Relaxed structures from a DFT study of O on N's site at the threading mixed (a+c) dislocation in GaN (P63mc)

They can include metastable forms and reference structures, such as a clean host or a free molecule. Learned potentials proposed many of the starting structures, and made any amorphous part.

The defect in the dipole's cell (Ga336N335O, charge -1), relaxed in r2SCAN:
672
Lattice="19.2073 -19.3712 2.4399 18.9034 19.3712 -3.2153 0 0 10.3674" pbc="T T T"
N 21.727 9.212 -1.762
N 17.012 11.969 -1.794
N 23.36 11.992 -1.774
N 20.207 11.975 -1.718
N 15.716 14.814 -1.68
N 18.834 14.758 -1.596
N 21.974 14.76 -1.602
Ga 28.046 7.447 -1.519
Ga 13.728 10.1 -1.488
Ga 26.46 10.161 -1.37
N 20.661 17.539 -1.389
N 17.497 17.572 -1.376
Ga 15.315 7.267 -1.348
Ga 26.617 4.716 -1.156
Ga 24.918 7.424 -1.21
Ga 16.922 10.101 -1.225
Ga 23.313 10.156 -1.168
Ga 15.395 12.933 -1.23
Ga 24.956 12.916 -1.17
Ga 18.558 7.342 -1.122
Ga 21.763 7.387 -1.082
Ga 20.134 10.127 -1.12
Ga 18.615 12.892 -1.073
Ga 21.802 12.905 -1.058
Ga 23.5 4.654 -0.961
Ga 28.576 2.079 -0.854
Ga 20.329 4.612 -0.921
Ga 17.276 15.688 -0.914
Ga 20.423 15.672 -0.89
Ga 25.421 1.934 -0.75
Ga 22.273 1.873 -0.669
Ga 19.11 18.455 -0.668
Ga 35.339 0.97 -0.601
Ga 32.187 1.239 -0.627
Ga 19.121 1.826 -0.642
N 32.565 4.776 -0.379
N 7.084 4.648 -0.267
Ga 12.843 0.542 -0.125
Ga 34.163 3.77 -0.116
N 10.359 4.58 -0.094
Ga 9.882 0.846 0.043
N 8.865 7.402 -0.049
Ga 3.577 0.924 0.075
Ga 6.738 0.918 0.057
N 10.533 10.204 0.127
N 29.555 4.796 0.247
Ga 16.774 -3.798 0.303
Ga 5.449 3.703 0.278
Ga 8.657 3.672 0.347
N 12.126 7.316 0.254
N 13.736 4.398 0.434
N 27.984 7.471 0.42
Ga 7.213 6.48 0.463
N 13.757 10.125 0.491
N 31.993 -4.65 0.605
Ga 11.929 3.58 0.576
N 15.343 7.261 0.626
N 26.414 10.184 0.574
N 12.201 -4.773 0.725
Ga 31.186 4.067 0.71
Ga 10.429 6.42 0.663
N 24.895 7.42 0.736
N 16.938 10.107 0.742
Ga 15.394 -6.59 0.825
N 26.591 4.693 0.786
N 18.572 7.325 0.841
N 20.13 10.131 0.838
N 23.289 10.168 0.783
N 15.411 12.945 0.752
N 24.909 12.949 0.779
N 10.648 -7.439 0.884
Ga 31.45 -6.387 0.915
N 17.121 4.498 0.931
Ga 29.608 6.599 0.871
N 21.762 7.376 0.872
Ga 12.087 9.202 0.913
N 18.604 12.913 0.89
N 21.772 12.929 0.896
N 20.351 4.582 1.038
N 23.51 4.63 0.989
N 33.528 -1.701 1.073
N 28.631 2.007 1.097
Ga 13.678 6.288 1.051
Ga 28.024 9.271 1.056
N 17.216 15.724 1.051
N 20.372 15.709 1.067
N 7.563 -7.388 1.242
Ga 13.842 -4.059 1.183
N 25.457 1.893 1.207
Ga 15.301 9.147 1.244
Ga 13.756 11.976 1.195
Ga 12.279 -6.585 1.333
N 9.235 -4.666 1.274
N 30.288 -0.548 1.343
N 32.229 1.311 1.312
N 15.991 1.645 1.345
N 19.145 1.783 1.316
N 22.302 1.841 1.287
Ga 26.505 6.531 1.297
Ga 24.888 9.248 1.343
N 19.068 18.495 1.287
Ga 33.326 -3.623 1.403
N 35.362 1.02 1.358
Ga 28.194 3.832 1.371
Ga 16.96 6.39 1.423
Ga 18.527 9.191 1.437
Ga 16.969 11.965 1.418
Ga 10.698 -9.242 1.496
N 6.184 -4.607 1.513
N 27.3 -0.81 1.49
Ga 23.373 6.482 1.51
Ga 21.729 9.223 1.47
Ga 20.183 11.971 1.508
Ga 23.358 11.99 1.46
Ga 15.571 14.773 1.537
N 11.2 -1.984 1.566
N 21.041 -0.959 1.621
N 24.186 -0.912 1.555
Ga 15.574 3.52 1.576
Ga 25.125 3.744 1.645
Ga 20.193 6.448 1.553
Ga 18.767 14.738 1.633
Ga 21.939 14.746 1.631
N 29.271 -3.502 1.733
N 8.067 -1.846 1.697
N 14.747 -1.364 1.696
N 17.875 -1.052 1.704
Ga 18.797 3.653 1.735
Ga 21.986 3.702 1.745
Ga 9.173 -6.505 1.784
N 4.915 -1.828 1.785
Ga 35.161 -0.868 1.796
N 12.822 0.574 1.805
N 34.141 3.853 1.819
Ga 17.458 17.535 1.846
Ga 20.626 17.516 1.839
Ga 10.836 -3.822 1.853
N 22.97 -3.707 1.885
N 26.13 -3.664 1.867
Ga 32.103 -0.645 1.861
Ga 27.117 1.05 1.909
N 19.837 -3.747 1.989
N 3.605 0.948 2.031
N 6.763 0.945 2.011
N 9.896 0.888 1.994
Ga 20.781 0.914 2.045
Ga 23.939 0.957 1.987
Ga 30.33 1.4 1.955
N 23.073 -14.721 2.135
N 24.798 -6.463 2.117
Ga 7.783 -3.706 2.148
Ga 28.978 -1.698 2.144
Ga 17.648 0.835 2.088
Ga 33.836 1.996 2.129
N 19.901 -14.723 2.202
N 23.263 -9.228 2.244
N 21.606 -6.49 2.157
N 16.751 -3.881 2.239
Ga 14.644 0.582 2.245
N 5.474 3.726 2.236
N 21.629 -11.982 2.269
N 24.829 -11.964 2.254
N 20.087 -9.252 2.347
N 26.486 -9.195 2.308
N 28.058 -6.41 2.261
Ga 4.663 -3.688 2.281
Ga 22.676 -1.836 2.324
Ga 25.831 -1.785 2.263
N 8.688 3.706 2.309
N 16.78 -14.665 2.39
N 18.472 -11.974 2.431
N 18.462 -6.541 2.355
Ga 19.525 -1.881 2.409
Ga 12.871 -1.394 2.405
Ga 9.709 -0.997 2.395
N 7.235 6.496 2.424
Ga 16.373 -2.035 2.52
Ga 3.368 -0.918 2.519
Ga 6.533 -0.924 2.47
N 11.958 3.604 2.532
N 31.073 3.775 2.524
Ga 19.615 -18.45 2.555
N 16.934 -9.261 2.612
Ga 21.453 -4.624 2.649
Ga 24.608 -4.582 2.588
Ga 27.88 -4.47 2.577
N 10.464 6.439 2.629
Ga 21.479 -15.681 2.739
Ga 11.56 1.708 2.723
Ga 8.387 1.827 2.74
Ga 5.219 1.858 2.73
N 15.335 -11.941 2.75
Ga 23.228 -7.369 2.809
N 15.335 -6.562 2.764
Ga 18.367 -4.686 2.837
Ga 2.052 1.85 2.757
N 29.546 6.543 2.808
Ga 18.337 -15.68 2.851
Ga 20.063 -12.921 2.944
Ga 23.225 -12.902 2.857
Ga 21.695 -10.153 2.928
Ga 24.876 -10.116 2.901
Ga 20.079 -7.413 2.93
Ga 26.442 -7.309 2.853
N 31.408 -6.423 2.876
Ga 32.677 4.686 2.866
N 12.117 9.207 2.886
Ga 28.087 -10.101 3.044
N 13.787 -9.243 3.007
N 13.721 -3.778 3.001
Ga 7.102 4.625 2.955
N 13.735 6.302 3.028
N 27.974 9.244 2.997
Ga 18.549 -10.168 3.112
Ga 10.361 4.543 3.119
Ga 16.937 -12.894 3.179
N 12.206 -11.897 3.193
Ga 16.963 -7.445 3.225
Ga 29.68 -7.278 3.181
N 26.45 6.49 3.241
Ga 8.851 7.396 3.169
N 15.319 9.171 3.213
N 13.728 12.079 3.157
N 12.215 -6.527 3.272
Ga 15.309 -4.725 3.321
N 28.098 3.745 3.31
N 24.86 9.233 3.289
Ga 10.486 10.218 3.348
Ga 15.413 -10.149 3.443
N 10.641 -9.207 3.437
N 33.267 -3.557 3.369
N 16.982 6.379 3.388
N 18.538 9.193 3.398
N 21.722 9.215 3.422
N 16.978 11.993 3.387
N 23.354 11.994 3.41
Ga 31.666 -4.616 3.536
N 15.532 3.524 3.522
Ga 29.699 4.744 3.489
N 20.183 6.428 3.509
N 23.339 6.453 3.459
Ga 12.08 7.312 3.464
N 20.192 11.982 3.466
N 15.522 14.838 3.507
Ga 13.831 -12.811 3.591
N 25.061 3.692 3.591
N 18.77 14.764 3.592
N 21.951 14.762 3.584
Ga 13.839 -7.449 3.667
N 9.112 -6.462 3.728
N 18.759 3.623 3.693
N 21.937 3.661 3.698
Ga 13.764 4.427 3.666
Ga 28.045 7.447 3.664
Ga 13.685 10.169 3.706
N 10.738 -3.737 3.788
N 35.127 -0.829 3.752
N 32.095 -0.616 3.802
Ga 15.302 7.292 3.837
Ga 26.458 10.162 3.813
N 20.649 17.538 3.795
N 17.471 17.572 3.805
Ga 12.268 -10.112 3.865
N 23.877 0.906 3.942
N 27.06 0.995 3.867
N 30.277 1.319 3.896
Ga 12.351 -4.728 3.972
N 17.6 0.793 4.038
N 20.727 0.866 3.998
Ga 26.619 4.714 4.027
Ga 24.917 7.423 3.974
Ga 16.909 10.116 3.961
Ga 23.311 10.157 4.016
Ga 15.361 12.939 3.983
Ga 24.952 12.916 4.014
Ga 10.713 -7.419 4.128
N 7.714 -3.655 4.093
N 28.933 -1.758 4.136
N 33.835 2.072 4.08
Ga 17.079 4.556 4.143
Ga 18.553 7.349 4.062
Ga 21.761 7.388 4.101
Ga 20.128 10.131 4.065
Ga 18.598 12.894 4.118
Ga 21.794 12.906 4.127
N 4.606 -3.647 4.232
N 25.778 -1.839 4.219
N 14.606 0.552 4.177
Ga 23.503 4.651 4.221
N 22.621 -1.888 4.278
Ga 33.483 -1.763 4.287
N 12.817 -1.322 4.34
Ga 28.587 2.076 4.33
Ga 20.328 4.614 4.262
Ga 17.204 15.698 4.274
Ga 20.393 15.673 4.295
N 19.471 -1.937 4.363
N 6.475 -0.877 4.426
N 9.649 -0.945 4.354
Ga 25.433 1.922 4.429
N 19.642 -18.418 4.512
Ga 7.587 -7.388 4.484
Ga 9.263 -4.692 4.518
N 24.574 -4.625 4.545
N 16.369 -2.115 4.47
N 3.317 -0.876 4.473
Ga 32.19 1.227 4.543
Ga 19.122 1.827 4.541
Ga 22.278 1.87 4.513
Ga 19.099 18.452 4.518
N 21.399 -4.668 4.599
N 27.831 -4.558 4.571
Ga 30.3 -0.555 4.59
Ga 35.336 0.962 4.577
Ga 15.972 1.722 4.567
N 21.499 -15.658 4.693
Ga 27.309 -0.798 4.705
N 11.497 1.791 4.681
N 2.005 1.891 4.711
N 5.176 1.898 4.685
N 8.348 1.874 4.696
N 18.345 -15.647 4.8
N 23.234 -12.888 4.811
N 23.198 -7.39 4.765
N 26.428 -7.339 4.82
N 18.286 -4.745 4.781
Ga 6.172 -4.622 4.75
Ga 11.148 -2.071 4.8
Ga 21.026 -0.921 4.848
Ga 24.179 -0.882 4.784
N 32.574 4.783 4.804
N 20.056 -12.905 4.894
N 21.677 -10.153 4.879
N 24.877 -10.118 4.86
N 20.029 -7.435 4.878
Ga 8.034 -1.879 4.924
Ga 14.722 -1.281 4.934
Ga 17.86 -0.991 4.926
N 7.085 4.652 4.918
N 28.11 -10.104 5.012
Ga 4.884 -1.85 5.014
N 16.909 -12.87 5.12
N 18.513 -10.168 5.056
Ga 22.965 -3.674 5.11
Ga 26.153 -3.63 5.07
Ga 29.361 -3.504 5.131
Ga 12.843 0.543 5.058
Ga 34.164 3.767 5.066
N 10.359 4.584 5.09
N 8.867 7.412 5.137
N 16.892 -7.476 5.167
N 29.705 -7.286 5.153
Ga 19.832 -3.708 5.222
Ga 9.883 0.847 5.226
Ga 6.738 0.919 5.241
Ga 18.095 -17.511 5.266
Ga 24.783 -6.425 5.346
N 15.188 -4.817 5.258
Ga 3.577 0.925 5.259
N 10.535 10.236 5.321
Ga 19.953 -14.758 5.436
Ga 23.108 -14.746 5.364
N 15.358 -10.163 5.384
Ga 21.608 -6.462 5.389
N 31.173 -4.374 5.362
N 29.553 4.804 5.427
N 12.125 7.327 5.437
N 13.769 -12.841 5.53
Ga 21.66 -11.99 5.502
Ga 24.84 -11.968 5.48
Ga 23.271 -9.212 5.473
Ga 26.472 -9.177 5.527
Ga 28.01 -6.362 5.468
Ga 16.776 -3.798 5.486
Ga 5.45 3.704 5.462
Ga 8.658 3.674 5.53
Ga 16.854 -14.718 5.63
Ga 20.115 -9.241 5.584
N 13.763 -7.483 5.606
Ga 18.486 -6.511 5.595
N 13.733 4.404 5.617
Ga 7.216 6.484 5.647
N 27.983 7.474 5.604
Ga 18.525 -11.993 5.67
N 13.744 10.167 5.668
N 12.205 -10.139 5.804
Ga 11.929 3.583 5.759
Ga 10.43 6.426 5.846
N 15.336 7.275 5.806
N 26.413 10.186 5.758
Ga 16.984 -9.27 5.854
N 12.2 -4.773 5.909
Ga 31.189 4.086 5.883
N 24.893 7.422 5.92
N 16.934 10.117 5.924
N 15.413 12.967 5.943
Ga 15.404 -11.975 5.991
Ga 15.394 -6.589 6.009
N 26.588 4.698 5.968
N 18.569 7.329 6.023
N 20.128 10.134 6.021
N 23.288 10.169 5.966
N 24.908 12.949 5.962
N 10.646 -7.438 6.068
Ga 31.259 -6.248 6.05
N 17.118 4.503 6.113
Ga 29.609 6.605 6.055
N 21.76 7.379 6.054
Ga 12.091 9.219 6.095
N 18.601 12.916 6.075
N 21.771 12.93 6.08
N 33.492 -1.664 6.249
N 20.349 4.584 6.221
N 23.506 4.635 6.171
Ga 13.677 6.295 6.233
Ga 28.024 9.273 6.24
N 17.2 15.732 6.221
N 20.367 15.71 6.247
Ga 13.845 -9.273 6.251
N 28.631 2.017 6.281
Ga 12.275 -11.937 6.436
N 7.56 -7.387 6.426
Ga 13.842 -4.06 6.366
N 25.445 1.907 6.383
Ga 15.291 9.168 6.42
Ga 13.714 12.062 6.352
Ga 12.278 -6.585 6.517
N 9.232 -4.666 6.458
N 30.281 -0.55 6.521
N 35.356 1.025 6.538
N 32.223 1.321 6.487
N 15.991 1.646 6.528
N 19.143 1.785 6.499
N 22.298 1.844 6.469
Ga 26.504 6.536 6.481
Ga 24.887 9.25 6.526
N 19.067 18.496 6.47
N 27.254 -0.771 6.645
Ga 28.194 3.845 6.552
Ga 16.956 6.396 6.604
Ga 18.523 9.195 6.621
Ga 16.962 11.974 6.61
Ga 23.357 11.991 6.644
Ga 10.697 -9.242 6.68
N 6.176 -4.607 6.697
Ga 33.217 -3.519 6.66
N 11.198 -1.984 6.75
N 24.175 -0.905 6.736
Ga 20.191 6.45 6.736
Ga 23.37 6.486 6.693
Ga 21.727 9.225 6.653
Ga 20.181 11.974 6.693
Ga 15.531 14.794 6.738
N 21.037 -0.957 6.804
Ga 15.576 3.522 6.761
Ga 25.12 3.754 6.827
Ga 18.755 14.745 6.814
Ga 21.936 14.747 6.813
O 28.95 -3.336 6.949
N 8.064 -1.847 6.88
N 14.747 -1.363 6.88
N 17.874 -1.051 6.887
Ga 18.795 3.655 6.917
Ga 21.983 3.704 6.928
Ga 9.171 -6.505 6.968
Ga 10.834 -3.822 7.037
N 26.099 -3.653 7.03
N 4.909 -1.829 6.968
Ga 35.154 -0.853 6.987
N 12.822 0.573 6.988
N 34.139 3.855 7.002
Ga 17.455 17.534 7.031
Ga 20.625 17.516 7.022
N 22.961 -3.703 7.064
Ga 32.085 -0.605 7.068
Ga 27.095 1.085 7.087
Ga 30.34 1.459 7.15
N 18.049 -17.463 7.221
N 19.835 -3.746 7.172
N 3.602 0.947 7.214
N 6.761 0.944 7.195
N 9.895 0.886 7.177
Ga 20.778 0.916 7.228
Ga 23.932 0.964 7.17
N 23.073 -14.72 7.319
N 21.607 -6.489 7.342
N 24.8 -6.457 7.306
Ga 7.778 -3.706 7.331
Ga 17.647 0.836 7.272
Ga 33.833 2 7.314
N 19.901 -14.724 7.386
N 24.831 -11.96 7.438
N 23.265 -9.226 7.427
N 28.06 -6.366 7.435
N 16.75 -3.881 7.422
Ga 25.808 -1.77 7.446
Ga 28.893 -1.518 7.368
Ga 14.643 0.582 7.428
N 5.474 3.726 7.419
N 21.629 -11.981 7.453
N 20.088 -9.251 7.531
N 26.491 -9.185 7.49
N 18.463 -6.54 7.539
Ga 4.651 -3.689 7.465
Ga 22.667 -1.833 7.507
N 8.687 3.705 7.493
N 16.78 -14.666 7.573
N 18.473 -11.974 7.615
Ga 19.522 -1.881 7.593
Ga 12.87 -1.394 7.588
Ga 9.707 -0.998 7.578
N 7.237 6.498 7.607
Ga 19.615 -18.451 7.739
Ga 16.372 -2.035 7.704
Ga 3.361 -0.919 7.703
Ga 6.529 -0.925 7.654
N 11.958 3.601 7.715
N 31.067 3.768 7.694
N 16.935 -9.26 7.796
Ga 21.448 -4.623 7.833
Ga 24.582 -4.578 7.774
Ga 27.723 -4.49 7.817
N 10.464 6.434 7.812
Ga 21.48 -15.681 7.923
N 15.338 -11.938 7.933
N 15.336 -6.562 7.948
Ga 11.559 1.706 7.906
Ga 2.049 1.849 7.94
Ga 8.386 1.825 7.923
Ga 5.217 1.857 7.914
Ga 18.337 -15.682 8.033
Ga 23.227 -12.9 8.041
Ga 23.229 -7.369 7.995
Ga 26.451 -7.304 8.043
N 31.405 -6.249 8.024
Ga 18.365 -4.686 8.021
N 29.548 6.541 7.993
Ga 20.063 -12.921 8.128
Ga 21.696 -10.152 8.112
Ga 24.88 -10.111 8.086
Ga 20.08 -7.413 8.114
Ga 7.103 4.626 8.138
Ga 32.673 4.679 8.051
N 12.127 9.188 8.069
Ga 28.096 -10.085 8.232
N 13.788 -9.242 8.191
N 13.721 -3.777 8.184
N 13.738 6.292 8.212
N 27.976 9.244 8.18
Ga 18.55 -10.168 8.295
Ga 10.359 4.54 8.301
N 13.829 11.94 8.32
Ga 16.938 -12.895 8.362
N 12.208 -11.896 8.377
Ga 16.964 -7.444 8.408
Ga 29.743 -7.213 8.367
N 26.45 6.492 8.424
Ga 8.855 7.398 8.351
N 15.352 9.124 8.391
N 12.216 -6.527 8.456
Ga 15.309 -4.724 8.505
N 28.096 3.751 8.49
N 24.862 9.233 8.472
Ga 10.505 10.223 8.519
Ga 15.414 -10.148 8.627
N 10.641 -9.207 8.621
N 33.209 -3.516 8.58
N 16.993 6.364 8.57
N 23.34 6.454 8.643
Ga 12.08 7.3 8.645
N 18.55 9.182 8.581
N 15.533 3.519 8.707
Ga 29.699 4.742 8.677
N 20.187 6.424 8.692
Ga 13.834 -12.806 8.776
N 25.056 3.701 8.773
Ga 13.763 4.419 8.849
Ga 13.84 -7.448 8.85
N 9.112 -6.462 8.911
N 35.131 -0.813 8.937
N 18.762 3.619 8.877
N 21.936 3.662 8.882
Ga 12.269 -10.111 9.049
N 10.738 -3.737 8.972
N 32.089 -0.594 9.001
N 27.036 1.022 9.045
N 23.869 0.913 9.125
N 30.277 1.34 9.086
Ga 12.351 -4.728 9.155
Ga 31.456 -4.332 9.171
N 17.599 0.792 9.222
N 20.724 0.866 9.181
Ga 10.714 -7.418 9.312
N 7.713 -3.655 9.276
N 28.851 -1.64 9.278
N 33.835 2.077 9.265
Ga 17.083 4.548 9.328
N 4.604 -3.647 9.414
N 25.755 -1.826 9.401
N 14.605 0.551 9.361
N 19.467 -1.938 9.547
N 22.609 -1.886 9.461
Ga 33.486 -1.737 9.485
N 12.816 -1.323 9.523
N 9.649 -0.946 9.537
N 6.474 -0.878 9.609
N 19.637 -18.42 9.695
Ga 7.587 -7.387 9.667
Ga 9.263 -4.691 9.702
N 24.551 -4.62 9.729
N 27.734 -4.544 9.746
N 16.367 -2.116 9.654
N 3.316 -0.877 9.657
N 21.39 -4.669 9.783
Ga 30.284 -0.544 9.785
Ga 15.972 1.72 9.751
N 21.498 -15.659 9.876
N 23.203 -7.39 9.949
Ga 6.171 -4.622 9.933
Ga 27.267 -0.761 9.914
N 11.497 1.789 9.864
N 2.005 1.891 9.894
N 5.175 1.897 9.869
N 8.348 1.873 9.88
N 18.344 -15.647 9.983
N 23.235 -12.887 9.995
N 24.882 -10.115 10.044
N 26.449 -7.335 10.007
N 18.283 -4.747 9.964
Ga 11.147 -2.071 9.984
Ga 21.019 -0.92 10.033
Ga 24.163 -0.877 9.969
N 20.056 -12.905 10.077
N 21.679 -10.153 10.063
N 20.03 -7.436 10.061
Ga 29.348 -3.476 10.139
Ga 8.034 -1.88 10.107
Ga 14.721 -1.282 10.118
Ga 17.857 -0.991 10.11
N 18.513 -10.169 10.24
N 28.12 -10.097 10.198
Ga 4.883 -1.85 10.197
N 16.909 -12.87 10.304
N 29.772 -7.254 10.346
Ga 22.952 -3.673 10.299
Ga 26.117 -3.616 10.283
N 16.892 -7.477 10.351
N 15.187 -4.817 10.441
Ga 19.827 -3.709 10.407
Ga 18.093 -17.509 10.451
Ga 23.108 -14.746 10.548
Ga 24.792 -6.422 10.525
Ga 19.953 -14.758 10.62
N 15.357 -10.165 10.568
Ga 21.61 -6.462 10.572
N 13.767 -12.846 10.715
Ga 21.66 -11.99 10.686
Ga 24.841 -11.967 10.663
Ga 23.274 -9.212 10.657
Ga 26.479 -9.173 10.713
Ga 28.041 -6.342 10.66
Ga 16.853 -14.718 10.814
Ga 20.116 -9.242 10.767
N 13.763 -7.484 10.79
Ga 18.486 -6.512 10.779
Ga 18.524 -11.993 10.854
N 12.206 -10.139 10.988
Ga 16.983 -9.271 11.037
Ga 15.403 -11.978 11.176
Ga 13.846 -9.274 11.434
Ga 12.275 -11.937 11.62
N 18.051 -17.459 12.404
